Relaxed structures: Al0.9375Ga0.0625N/Al0.4375Ga0.5625N on GaN(0001)

Each layer is strained to the substrate's lattice, and an alloy is one quasirandom cell.

A superlattice of the two layers (Al35Ga13N48), relaxed in r2SCAN:
96
Lattice="6.364 0 0 -3.182 5.5114 0 0 0 29.9507" pbc="T T T"
N 1.589 0.917 0.615
N -0.002 3.674 0.613
N 3.185 3.677 0.626
N 4.776 0.92 0.679
Al 0.006 1.841 1.193
Al 3.176 1.84 1.19
Al -1.589 4.594 1.186
Al 1.59 4.587 1.19
N 0.004 1.84 3.088
N 3.178 1.839 3.089
N -1.59 4.593 3.087
N 1.59 4.589 3.089
Al 4.774 0.919 3.64
Al 1.59 0.919 3.65
Al 0 3.674 3.651
Al 3.182 3.674 3.651
N 1.589 0.919 5.546
N 4.775 0.92 5.54
N -0.001 3.672 5.547
N 3.182 3.674 5.551
Al -0.001 1.836 6.11
Al 3.183 1.833 6.102
Al -1.589 4.594 6.105
Al 1.588 4.595 6.102
N -0.001 1.836 8.016
N 3.182 1.796 7.998
N -1.556 4.613 8
N 1.555 4.614 7.998
Al 1.59 0.919 8.578
Al 4.773 0.918 8.58
Al 0 3.673 8.577
Ga 3.181 3.674 8.585
N 1.591 0.918 10.48
N 4.772 0.918 10.484
N 0 3.674 10.479
N 3.181 3.673 10.544
Al 0 1.837 11.044
Al 3.18 1.828 11.057
Al -1.584 4.596 11.052
Al 1.582 4.595 11.057
N 0.001 1.838 12.943
N -1.586 4.595 12.946
N 3.179 1.831 12.956
N 1.584 4.593 12.956
Al 1.586 0.915 13.513
Al 4.776 0.919 13.508
Al -0.005 3.672 13.516
Al 3.185 3.676 13.497
N 1.554 0.895 15.416
N 4.809 0.939 15.404
N -0.038 3.653 15.42
N 3.22 3.696 15.392
Al 0.004 1.838 16.004
Ga 3.179 1.839 16
Al -1.592 4.593 16.009
Ga 1.593 4.589 16.005
N 0.036 1.855 17.913
N -1.593 4.594 17.927
N 3.148 1.858 17.958
N 1.594 4.553 17.966
Al 1.59 0.916 18.509
Ga 4.775 0.922 18.524
Al -0.005 3.673 18.499
Al 3.189 3.674 18.519
N 1.627 0.936 20.419
N 3.185 3.634 20.423
N -0.002 3.675 20.4
N 4.739 0.938 20.487
Ga 0.008 1.84 21.042
Al 3.175 1.843 21.048
Ga -1.593 4.593 21.041
Ga 1.593 4.583 21.052
N 0.004 1.841 22.999
N 3.175 1.879 22.967
N -1.625 4.575 23.009
N 1.622 4.57 23.027
Ga 1.595 0.918 23.614
Ga 4.767 0.924 23.601
Ga -0.006 3.676 23.622
Al 3.186 3.671 23.601
N 3.223 3.694 25.509
N 1.559 0.898 25.589
N 4.807 0.942 25.573
N -0.037 3.656 25.594
Ga 1.599 4.587 26.149
Al 0.006 1.84 26.158
Ga 3.18 1.847 26.157
Al -1.594 4.591 26.158
N 0.038 1.858 28.063
N 3.148 1.862 28.119
N -1.594 4.592 28.077
N 1.596 4.551 28.114
Al 1.587 0.915 28.659
Ga 4.78 0.922 28.67
Al -0.005 3.673 28.657
Al 3.19 3.679 28.677

A superlattice of the two layers (Al34Ga14N48), relaxed in r2SCAN:
96
Lattice="6.364 0 0 -3.182 5.5114 0 0 0 29.9507" pbc="T T T"
N 3.178 1.838 0.604
N 0.004 1.839 0.659
N -1.59 4.592 0.659
N 1.59 4.588 0.661
Al 1.596 0.922 1.196
Al 4.768 0.922 1.186
Al 0 3.673 1.207
Al 3.182 3.667 1.196
N 1.592 0.92 3.092
N 4.772 0.921 3.086
N -0.001 3.671 3.099
N 3.183 3.67 3.097
Al -1.589 4.594 3.65
Al 1.589 4.595 3.647
Al -0.001 1.835 3.656
Al 3.183 1.833 3.653
N 3.182 1.795 5.546
N -1.557 4.613 5.545
N 1.556 4.614 5.542
N -0.001 1.835 5.561
Al 1.59 0.918 6.124
Al 4.773 0.918 6.124
Al 0 3.673 6.121
Ga 3.181 3.674 6.129
N 1.591 0.918 8.026
N 4.773 0.918 8.026
N 0 3.674 8.024
N 3.181 3.674 8.086
Al -0.001 1.837 8.588
Al 3.182 1.83 8.598
Al -1.585 4.595 8.598
Al 1.584 4.596 8.599
N -0.001 1.837 10.487
N 3.182 1.833 10.493
N -1.587 4.594 10.491
N 1.587 4.595 10.494
Al 1.589 0.917 11.049
Al 3.183 3.675 11.041
Al 4.773 0.919 11.052
Al -0.002 3.674 11.052
N 1.589 0.916 12.942
N 4.773 0.918 12.949
N -0.003 3.674 12.947
N 3.183 3.676 12.938
Al 0.002 1.837 13.504
Al 3.178 1.839 13.494
Al -1.593 4.593 13.507
Al 1.592 4.59 13.498
N 0.034 1.855 15.398
N 3.145 1.858 15.386
N -1.594 4.594 15.411
N 1.592 4.553 15.394
Al 1.595 0.919 15.975
Ga 4.767 0.919 15.98
Al -0.001 3.676 15.966
Al 3.181 3.671 15.973
N 1.629 0.938 17.882
N 4.735 0.937 17.942
N 3.181 3.632 17.877
N 0 3.678 17.862
Ga 0.007 1.84 18.496
Al 3.174 1.843 18.508
Ga -1.595 4.592 18.495
Ga 1.594 4.584 18.511
N 3.176 1.88 20.424
N 0.003 1.841 20.452
N -1.626 4.574 20.463
N 1.622 4.57 20.483
Ga 1.594 0.918 21.065
Ga 4.767 0.924 21.055
Ga -0.006 3.676 21.075
Al 3.185 3.671 21.055
N 1.558 0.897 23.039
N 4.807 0.941 23.024
N -0.037 3.656 23.048
N 3.223 3.695 22.96
Al 0.006 1.839 23.609
Ga 3.18 1.846 23.603
Al -1.596 4.592 23.609
Ga 1.601 4.588 23.601
N 0.038 1.855 25.514
N -1.596 4.593 25.527
N 3.148 1.862 25.561
N 1.599 4.553 25.565
Al 1.59 0.916 26.107
Ga 4.777 0.923 26.12
Al -0.004 3.673 26.094
Al 3.19 3.675 26.125
N 1.627 0.936 28.016
N 3.187 3.634 28.027
N -0.002 3.673 27.993
N 4.741 0.939 28.08
Ga 0.009 1.84 28.645
Al 3.176 1.84 28.64
Ga -1.589 4.593 28.639
Ga 1.591 4.585 28.643
